Relaxed structures from a DFT study of interstitial H at the coincidence interface of RuAl(110) with Si-terminated 3C-SiC(111)

They can include metastable forms and reference structures, such as a clean host or a free molecule. Learned potentials proposed many of the starting structures, and made any amorphous part.

A slab (Al78C80HRu78Si80, net moment 21.1 μB), relaxed in r2SCAN with the first 66 atoms held:
317
Lattice="-8.9482 8.4365 0 -5.9655 -12.6547 0 0 0 33.66" pbc="T T F"
Si -3.815 -3.89 14.043
Si -0.074 -0.059 14.044
Si -10.504 2.497 14.022
Si -5.266 -9.76 14.102
Si -7.515 -7.658 14.121
Si -4.512 -6.818 14.068
Si -9.772 -5.571 14.098
Si -6.78 -4.674 14.054
Si -11.979 -3.455 14.092
Si -9.026 -2.583 14.074
Si -6.049 -1.75 14.074
Si -3.044 -0.958 14.117
Si -11.249 -0.465 14.066
Si -8.294 0.38 14.081
Si -5.274 1.254 14.079
Si -2.323 2.077 14.072
Si -7.533 3.328 14.097
Si -4.564 4.195 14.066
Si -9.776 5.386 14.07
Si -6.815 6.277 14.053
C -4.012 -8.504 14.644
C -8.513 -4.281 14.636
C -10.742 -2.168 14.622
C -6.299 4.602 14.642
C -7.003 -9.369 14.675
C -9.242 -7.257 14.709
C -3.278 -5.556 14.661
C -11.516 -5.171 14.701
C -5.529 -3.414 14.696
C -2.553 -2.675 14.686
C -7.768 -1.312 14.749
C -4.812 -0.457 14.726
C -10.011 0.809 14.672
C -7.011 1.589 14.706
C -4.04 2.533 14.726
C -9.258 3.713 14.658
C -8.579 6.693 14.696
C -6.235 -6.356 14.803
C -13.73 -3.068 14.751
C -1.851 0.372 14.762
Ru -6.372 -0.106 16.366
Ru -6.388 -4.475 16.504
Ru -9.369 -4.341 16.546
Ru -3.488 -0.151 16.487
Ru -0.463 -0.214 16.475
Ru -9.481 -8.559 16.567
Ru -6.478 -8.618 16.611
Ru -12.351 -4.352 16.628
Ru -3.326 -4.41 16.563
Ru -9.439 -0.077 16.608
Al -11.008 1.851 16.601
Al -7.975 -6.51 16.725
Al -10.937 -6.439 16.668
Al -4.968 -2.362 16.663
Al -13.923 -2.303 16.742
Al -2.024 -2.256 16.685
Al -10.909 -2.214 16.676
Al -7.884 -2.237 16.699
Ru -12.575 -0.149 16.739
Al -7.847 1.945 16.654
Al -4.851 2.02 16.721
Ru -6.439 4.141 16.685
Al -7.944 6.161 16.658
Al -7.885 -10.7 16.758
Al -4.991 -6.472 16.762
Ru -9.382 3.953 16.754
H -6.071 -1.697 5.003
Si -5.339 -9.698 6.506
Si -7.563 -7.614 6.516
Si -4.584 -6.766 6.508
Si -9.772 -5.515 6.518
Si -6.807 -4.663 6.521
Si -3.835 -3.817 6.511
Si -9.021 -2.557 6.518
Si -6.062 -1.707 6.49
Si -3.093 -0.866 6.518
Si -11.297 -0.417 6.505
Si -0.132 -0.043 6.512
Si -8.303 0.398 6.512
Si -5.32 1.244 6.519
Si -2.345 2.087 6.517
Si -10.546 2.509 6.502
Si -7.563 3.347 6.509
Si -4.578 4.192 6.518
Si -9.808 5.454 6.509
Si -6.838 6.282 6.513
Si -12.039 -3.395 6.849
C -7.061 -9.308 7.135
C -4.078 -8.465 7.126
C -9.296 -7.202 7.14
C -6.314 -6.358 7.134
C -3.33 -5.513 7.118
C -11.532 -5.099 7.1
C -8.546 -4.248 7.14
C -5.567 -3.394 7.125
C -13.78 -2.98 7.091
C -2.586 -2.559 7.13
C -10.78 -2.132 7.094
C -7.789 -1.294 7.128
C -4.825 -0.454 7.131
C -1.842 0.394 7.138
C -10.039 0.814 7.123
C -7.056 1.658 7.127
C -4.072 2.503 7.139
C -9.296 3.764 7.121
C -6.313 4.609 7.131
C -8.556 6.716 7.134
Si -7.054 -9.308 9.036
Si -4.073 -8.467 9.032
Si -9.287 -7.206 9.04
Si -6.306 -6.364 9.035
Si -3.326 -5.519 9.018
Si -8.535 -4.254 9.044
Si -5.557 -3.408 9.023
Si -2.584 -2.567 9.029
Si -7.787 -1.298 9.027
Si -4.814 -0.454 9.029
Si -1.84 0.385 9.037
Si -10.036 0.813 9.023
Si -7.051 1.653 9.027
Si -4.067 2.498 9.04
Si -9.293 3.756 9.022
Si -6.313 4.6 9.031
Si -8.556 6.705 9.038
Si -11.528 -5.102 9.064
Si -13.775 -2.983 9.058
Si -10.773 -2.138 9.062
C -6.554 -11.005 9.649
C -11.028 -6.79 9.648
C -5.057 -5.103 9.638
C -13.27 -4.681 9.646
C -2.077 -4.261 9.638
C -12.514 -1.73 9.646
C -9.523 -0.883 9.636
C -11.771 1.224 9.637
C -8.784 2.065 9.642
C -5.802 2.913 9.649
C -8.045 5.014 9.649
C -8.781 -8.896 9.663
C -5.802 -8.059 9.659
C -8.041 -5.947 9.662
C -10.275 -3.838 9.66
C -7.288 -2.992 9.653
C -4.313 -2.146 9.654
C -1.337 -1.307 9.659
C -6.544 -0.036 9.657
C -3.566 0.802 9.662
Si -5.049 -5.112 11.533
Si -2.075 -4.268 11.534
Si -9.523 -0.886 11.544
Si -11.764 1.212 11.536
Si -8.777 2.057 11.542
Si -5.798 2.916 11.547
Si -6.544 -11.003 11.556
Si -8.778 -8.89 11.567
Si -5.79 -8.066 11.566
Si -11.029 -6.793 11.555
Si -8.032 -5.955 11.564
Si -13.264 -4.684 11.552
Si -10.27 -3.843 11.575
Si -7.284 -2.995 11.551
Si -4.311 -2.155 11.551
Si -12.502 -1.735 11.561
Si -1.335 -1.32 11.559
Si -6.543 -0.034 11.558
Si -3.562 0.8 11.563
Si -8.044 5.002 11.55
C -3.81 -3.849 12.146
C -11.251 -0.473 12.144
C -10.515 2.471 12.135
C -5.283 -9.769 12.176
C -7.514 -7.635 12.197
C -4.548 -6.798 12.164
C -9.774 -5.544 12.182
C -6.776 -4.695 12.16
C -12.014 -3.436 12.172
C -9.008 -2.576 12.165
C -6.039 -1.73 12.176
C -3.068 -0.897 12.201
C -0.092 -0.046 12.161
C -8.276 0.367 12.166
C -5.286 1.23 12.178
C -2.312 2.06 12.175
C -7.527 3.307 12.17
C -4.55 4.178 12.155
C -9.775 5.424 12.16
C -6.809 6.278 12.154
Ru -6.447 -10.722 18.744
Al -7.957 -8.583 18.705
Ru -12.399 -6.478 18.741
Ru -3.459 -6.505 18.741
Ru -9.441 -6.445 18.728
Al -13.895 -4.377 18.742
Al -7.914 -4.359 18.678
Al -4.936 -4.379 18.679
Ru -9.408 -2.261 18.696
Ru -6.423 -2.257 18.671
Ru -12.41 -2.235 18.727
Ru -3.475 -2.238 18.698
Al -10.872 -0.156 18.744
Al -4.962 -0.154 18.696
Al -1.944 -0.173 18.728
Al -7.914 -0.147 18.703
Ru -3.437 1.927 18.742
Ru -9.437 1.999 18.668
Ru -6.419 1.953 18.695
Al -4.901 4.069 18.748
Ru -9.422 6.147 18.678
Al -5.022 -8.594 18.825
Ru -6.464 -6.477 18.766
Al -10.94 -4.346 18.76
Al -10.988 4.078 18.791
Al -7.886 4.072 18.831
Ru -9.41 -8.589 20.84
Al -10.912 -6.474 20.849
Ru -9.415 -4.358 20.834
Ru -6.439 -4.361 20.813
Ru -3.485 -4.369 20.842
Al -13.9 -2.26 20.849
Al -10.907 -2.253 20.83
Al -7.923 -2.253 20.816
Al -4.956 -2.255 20.826
Al -1.97 -2.266 20.822
Ru -3.459 -0.16 20.834
Ru -0.471 -0.166 20.834
Ru -9.411 -0.14 20.825
Ru -6.439 -0.148 20.814
Al -10.908 1.962 20.832
Al -7.936 1.964 20.815
Al -4.944 1.952 20.841
Ru -9.432 4.066 20.849
Al -7.931 6.166 20.834
Al -7.93 -10.716 20.86
Ru -6.474 -8.595 20.869
Al -7.95 -6.469 20.854
Al -4.954 -6.486 20.856
Ru -12.411 -4.372 20.852
Ru -12.401 -0.147 20.855
Ru -6.416 4.06 20.859
Al -10.908 -4.366 22.946
Al -7.927 -4.366 22.94
Al -4.962 -4.371 22.948
Ru -9.419 -2.257 22.947
Ru -6.443 -2.257 22.948
Ru -3.461 -2.264 22.949
Al -4.952 -0.152 22.939
Al -1.968 -0.155 22.944
Al -10.907 -0.149 22.942
Al -7.928 -0.148 22.937
Al -10.921 4.065 22.945
Al -7.93 4.067 22.945
Ru -6.439 -10.701 22.966
Al -7.943 -8.59 22.972
Al -4.953 -8.587 22.952
Ru -12.407 -6.477 22.959
Ru -9.425 -6.474 22.964
Ru -6.446 -6.479 22.961
Ru -3.456 -6.478 22.958
Al -13.902 -4.372 22.953
Ru -12.404 -2.26 22.955
Ru -9.42 1.96 22.951
Ru -6.441 1.958 22.951
Ru -3.46 1.955 22.961
Al -4.938 4.069 22.958
Ru -9.427 6.172 22.951
Ru -12.404 -4.368 25.044
Ru -9.42 -4.368 25.044
Ru -6.443 -4.368 25.046
Ru -3.458 -4.369 25.041
Ru -9.422 -0.152 25.039
Ru -6.441 -0.152 25.041
Ru -3.461 -0.153 25.043
Ru -0.478 -0.152 25.046
Ru -12.405 -0.149 25.044
Ru -9.423 4.067 25.043
Ru -6.442 4.069 25.045
Al -7.934 -10.696 25.065
Ru -9.427 -8.588 25.058
Ru -6.44 -8.589 25.054
Al -10.915 -6.477 25.065
Al -7.933 -6.478 25.066
Al -4.952 -6.477 25.06
Al -13.896 -2.261 25.063
Al -10.911 -2.26 25.056
Al -7.931 -2.259 25.055
Al -4.951 -2.261 25.054
Al -1.969 -2.26 25.055
Al -10.912 1.959 25.057
Al -7.93 1.958 25.056
Al -4.952 1.957 25.06
Al -7.934 6.178 25.059
Al -7.932 -8.586 27.139
Al -4.946 -8.587 27.133
Al -13.897 -4.368 27.128
Al -10.914 -4.37 27.128
Al -7.932 -4.371 27.132
Al -4.948 -4.37 27.128
Al -10.911 -0.152 27.126
Al -7.933 -0.153 27.125
Al -4.952 -0.151 27.128
Al -1.969 -0.149 27.13
Ru -9.423 1.959 27.149
Al -10.915 4.069 27.126
Al -7.934 4.068 27.128
Al -4.954 4.066 27.136
Ru -6.439 -10.695 27.158
Ru -12.409 -6.478 27.155
Ru -9.426 -6.479 27.16
Ru -6.439 -6.477 27.159
Ru -3.455 -6.479 27.151
Ru -12.403 -2.26 27.153
Ru -9.421 -2.261 27.152
Ru -6.441 -2.261 27.152
Ru -3.461 -2.259 27.151
Ru -6.444 1.955 27.153
Ru -3.459 1.958 27.158
Ru -9.426 6.179 27.151

A slab (Al78C80HRu78Si80, net moment 21.1 μB), relaxed in r2SCAN with the first 66 atoms held:
317
Lattice="-8.9482 8.4365 0 -5.9655 -12.6547 0 0 0 33.66" pbc="T T F"
Si -3.815 -3.89 14.043
Si -0.074 -0.059 14.044
Si -10.504 2.497 14.022
Si -5.266 -9.76 14.102
Si -7.515 -7.658 14.121
Si -4.512 -6.818 14.068
Si -9.772 -5.571 14.098
Si -6.78 -4.674 14.054
Si -11.979 -3.455 14.092
Si -9.026 -2.583 14.074
Si -6.049 -1.75 14.074
Si -3.044 -0.958 14.117
Si -11.249 -0.465 14.066
Si -8.294 0.38 14.081
Si -5.274 1.254 14.079
Si -2.323 2.077 14.072
Si -7.533 3.328 14.097
Si -4.564 4.195 14.066
Si -9.776 5.386 14.07
Si -6.815 6.277 14.053
C -4.012 -8.504 14.644
C -8.513 -4.281 14.636
C -10.742 -2.168 14.622
C -6.299 4.602 14.642
C -7.003 -9.369 14.675
C -9.242 -7.257 14.709
C -3.278 -5.556 14.661
C -11.516 -5.171 14.701
C -5.529 -3.414 14.696
C -2.553 -2.675 14.686
C -7.768 -1.312 14.749
C -4.812 -0.457 14.726
C -10.011 0.809 14.672
C -7.011 1.589 14.706
C -4.04 2.533 14.726
C -9.258 3.713 14.658
C -8.579 6.693 14.696
C -6.235 -6.356 14.803
C -13.73 -3.068 14.751
C -1.851 0.372 14.762
Ru -6.372 -0.106 16.366
Ru -6.388 -4.475 16.504
Ru -9.369 -4.341 16.546
Ru -3.488 -0.151 16.487
Ru -0.463 -0.214 16.475
Ru -9.481 -8.559 16.567
Ru -6.478 -8.618 16.611
Ru -12.351 -4.352 16.628
Ru -3.326 -4.41 16.563
Ru -9.439 -0.077 16.608
Al -11.008 1.851 16.601
Al -7.975 -6.51 16.725
Al -10.937 -6.439 16.668
Al -4.968 -2.362 16.663
Al -13.923 -2.303 16.742
Al -2.024 -2.256 16.685
Al -10.909 -2.214 16.676
Al -7.884 -2.237 16.699
Ru -12.575 -0.149 16.739
Al -7.847 1.945 16.654
Al -4.851 2.02 16.721
Ru -6.439 4.141 16.685
Al -7.944 6.161 16.658
Al -7.885 -10.7 16.758
Al -4.991 -6.472 16.762
Ru -9.382 3.953 16.754
H -11.305 -0.447 4.997
Si -5.338 -9.696 6.509
Si -7.563 -7.614 6.516
Si -4.584 -6.768 6.513
Si -9.771 -5.516 6.517
Si -6.807 -4.664 6.517
Si -3.834 -3.818 6.506
Si -9.023 -2.557 6.52
Si -6.063 -1.708 6.512
Si -3.092 -0.867 6.513
Si -11.3 -0.426 6.483
Si -0.132 -0.043 6.512
Si -8.305 0.399 6.51
Si -5.322 1.243 6.514
Si -2.345 2.086 6.516
Si -10.546 2.507 6.506
Si -7.563 3.347 6.508
Si -4.578 4.192 6.516
Si -9.809 5.453 6.508
Si -6.839 6.282 6.513
Si -12.038 -3.392 6.85
C -7.061 -9.309 7.135
C -4.07 -8.468 7.124
C -9.296 -7.203 7.14
C -6.315 -6.359 7.134
C -3.331 -5.513 7.118
C -11.533 -5.097 7.095
C -8.545 -4.249 7.138
C -5.564 -3.402 7.128
C -13.78 -2.98 7.09
C -2.587 -2.56 7.128
C -10.779 -2.13 7.104
C -7.797 -1.292 7.134
C -4.82 -0.448 7.133
C -1.842 0.394 7.137
C -10.047 0.804 7.116
C -7.057 1.657 7.126
C -4.073 2.503 7.138
C -9.296 3.763 7.121
C -6.313 4.609 7.131
C -8.557 6.715 7.133
Si -7.054 -9.307 9.036
Si -4.073 -8.467 9.027
Si -9.287 -7.206 9.04
Si -6.306 -6.364 9.036
Si -3.326 -5.52 9.018
Si -8.535 -4.254 9.043
Si -5.557 -3.409 9.028
Si -2.584 -2.568 9.027
Si -7.787 -1.298 9.034
Si -4.814 -0.454 9.034
Si -1.84 0.385 9.037
Si -10.036 0.812 9.016
Si -7.051 1.653 9.026
Si -4.068 2.498 9.04
Si -9.293 3.756 9.022
Si -6.313 4.6 9.03
Si -8.556 6.705 9.037
Si -11.528 -5.101 9.063
Si -13.774 -2.983 9.059
Si -10.771 -2.137 9.062
C -6.554 -11.006 9.649
C -11.028 -6.79 9.647
C -5.057 -5.105 9.64
C -13.27 -4.682 9.646
C -2.077 -4.261 9.638
C -12.513 -1.731 9.647
C -9.523 -0.882 9.64
C -11.771 1.223 9.636
C -8.786 2.064 9.638
C -5.802 2.912 9.648
C -8.045 5.014 9.648
C -8.781 -8.896 9.663
C -5.801 -8.06 9.657
C -8.041 -5.948 9.661
C -10.275 -3.838 9.659
C -7.288 -2.993 9.653
C -4.313 -2.146 9.654
C -1.337 -1.307 9.658
C -6.544 -0.036 9.658
C -3.565 0.803 9.663
Si -5.049 -5.112 11.534
Si -2.075 -4.268 11.534
Si -9.524 -0.885 11.546
Si -11.764 1.212 11.535
Si -8.777 2.057 11.539
Si -5.798 2.916 11.547
Si -6.544 -11.003 11.556
Si -8.778 -8.89 11.567
Si -5.79 -8.066 11.565
Si -11.029 -6.793 11.555
Si -8.032 -5.955 11.564
Si -13.264 -4.684 11.552
Si -10.27 -3.843 11.574
Si -7.284 -2.996 11.552
Si -4.31 -2.155 11.552
Si -12.502 -1.734 11.561
Si -1.335 -1.32 11.559
Si -6.542 -0.034 11.559
Si -3.561 0.801 11.564
Si -8.044 5.001 11.55
C -3.81 -3.849 12.146
C -11.251 -0.473 12.145
C -10.515 2.471 12.134
C -5.283 -9.77 12.176
C -7.513 -7.635 12.196
C -4.548 -6.798 12.164
C -9.774 -5.544 12.182
C -6.776 -4.696 12.16
C -12.014 -3.437 12.172
C -9.008 -2.576 12.166
C -6.039 -1.73 12.176
C -3.068 -0.897 12.201
C -0.092 -0.046 12.161
C -8.275 0.367 12.167
C -5.286 1.23 12.178
C -2.311 2.06 12.175
C -7.528 3.307 12.169
C -4.55 4.178 12.154
C -9.775 5.424 12.16
C -6.809 6.278 12.154
Ru -6.447 -10.723 18.744
Al -7.957 -8.584 18.705
Ru -12.399 -6.478 18.741
Ru -3.459 -6.506 18.741
Ru -9.441 -6.445 18.728
Al -13.895 -4.378 18.742
Al -7.914 -4.36 18.678
Al -4.936 -4.379 18.679
Ru -9.408 -2.261 18.696
Ru -6.423 -2.258 18.671
Ru -12.41 -2.236 18.726
Ru -3.475 -2.239 18.698
Al -10.872 -0.156 18.744
Al -4.962 -0.154 18.696
Al -1.944 -0.174 18.728
Al -7.914 -0.147 18.703
Ru -3.437 1.927 18.742
Ru -9.437 1.999 18.668
Ru -6.419 1.953 18.695
Al -4.901 4.068 18.748
Ru -9.423 6.147 18.678
Al -5.021 -8.594 18.825
Ru -6.464 -6.478 18.766
Al -10.94 -4.346 18.76
Al -10.988 4.078 18.791
Al -7.886 4.072 18.831
Ru -9.41 -8.59 20.84
Al -10.912 -6.475 20.849
Ru -9.415 -4.358 20.834
Ru -6.44 -4.362 20.813
Ru -3.485 -4.37 20.842
Al -13.9 -2.26 20.849
Al -10.907 -2.254 20.83
Al -7.923 -2.254 20.816
Al -4.957 -2.255 20.826
Al -1.97 -2.267 20.822
Ru -3.46 -0.161 20.834
Ru -0.471 -0.166 20.834
Ru -9.411 -0.14 20.825
Ru -6.439 -0.149 20.814
Al -10.908 1.961 20.832
Al -7.936 1.963 20.815
Al -4.944 1.952 20.841
Ru -9.432 4.066 20.849
Al -7.931 6.165 20.834
Al -7.93 -10.717 20.86
Ru -6.474 -8.595 20.869
Al -7.95 -6.469 20.854
Al -4.954 -6.487 20.856
Ru -12.411 -4.373 20.852
Ru -12.401 -0.148 20.855
Ru -6.416 4.06 20.859
Al -10.908 -4.367 22.946
Al -7.927 -4.367 22.94
Al -4.962 -4.372 22.948
Ru -9.419 -2.258 22.947
Ru -6.443 -2.258 22.948
Ru -3.461 -2.264 22.949
Al -4.952 -0.153 22.939
Al -1.968 -0.156 22.944
Al -10.907 -0.15 22.942
Al -7.928 -0.149 22.937
Al -10.921 4.064 22.945
Al -7.93 4.066 22.945
Ru -6.439 -10.702 22.966
Al -7.943 -8.591 22.972
Al -4.953 -8.588 22.952
Ru -12.407 -6.478 22.959
Ru -9.425 -6.475 22.964
Ru -6.446 -6.48 22.961
Ru -3.456 -6.479 22.958
Al -13.902 -4.373 22.953
Ru -12.404 -2.261 22.955
Ru -9.421 1.959 22.951
Ru -6.441 1.957 22.951
Ru -3.46 1.954 22.961
Al -4.938 4.068 22.958
Ru -9.427 6.171 22.951
Ru -12.404 -4.369 25.044
Ru -9.42 -4.369 25.044
Ru -6.443 -4.369 25.046
Ru -3.458 -4.37 25.042
Ru -12.405 -0.151 25.044
Ru -9.423 -0.153 25.039
Ru -6.441 -0.153 25.041
Ru -3.461 -0.154 25.043
Ru -0.478 -0.153 25.046
Ru -9.423 4.066 25.043
Ru -6.442 4.067 25.046
Al -7.934 -10.698 25.064
Ru -9.427 -8.589 25.058
Ru -6.44 -8.59 25.054
Al -10.915 -6.479 25.065
Al -7.933 -6.48 25.066
Al -4.952 -6.479 25.06
Al -13.896 -2.262 25.063
Al -10.911 -2.261 25.056
Al -7.931 -2.26 25.054
Al -4.951 -2.263 25.053
Al -1.97 -2.261 25.055
Al -10.912 1.958 25.057
Al -7.931 1.957 25.055
Al -4.952 1.956 25.06
Al -7.934 6.177 25.059
Al -7.932 -8.588 27.139
Al -4.946 -8.588 27.133
Al -13.897 -4.369 27.128
Al -10.914 -4.371 27.128
Al -7.933 -4.372 27.132
Al -4.948 -4.371 27.128
Al -10.912 -0.153 27.126
Al -7.933 -0.154 27.125
Al -4.952 -0.152 27.128
Al -1.969 -0.151 27.13
Ru -9.423 1.958 27.149
Al -10.916 4.068 27.126
Al -7.934 4.067 27.128
Al -4.954 4.065 27.136
Ru -6.44 -10.696 27.158
Ru -12.409 -6.48 27.155
Ru -9.426 -6.48 27.16
Ru -6.439 -6.478 27.159
Ru -3.455 -6.48 27.151
Ru -12.403 -2.261 27.153
Ru -9.421 -2.262 27.152
Ru -6.441 -2.262 27.152
Ru -3.461 -2.26 27.151
Ru -6.444 1.954 27.153
Ru -3.46 1.957 27.158
Ru -9.426 6.177 27.151
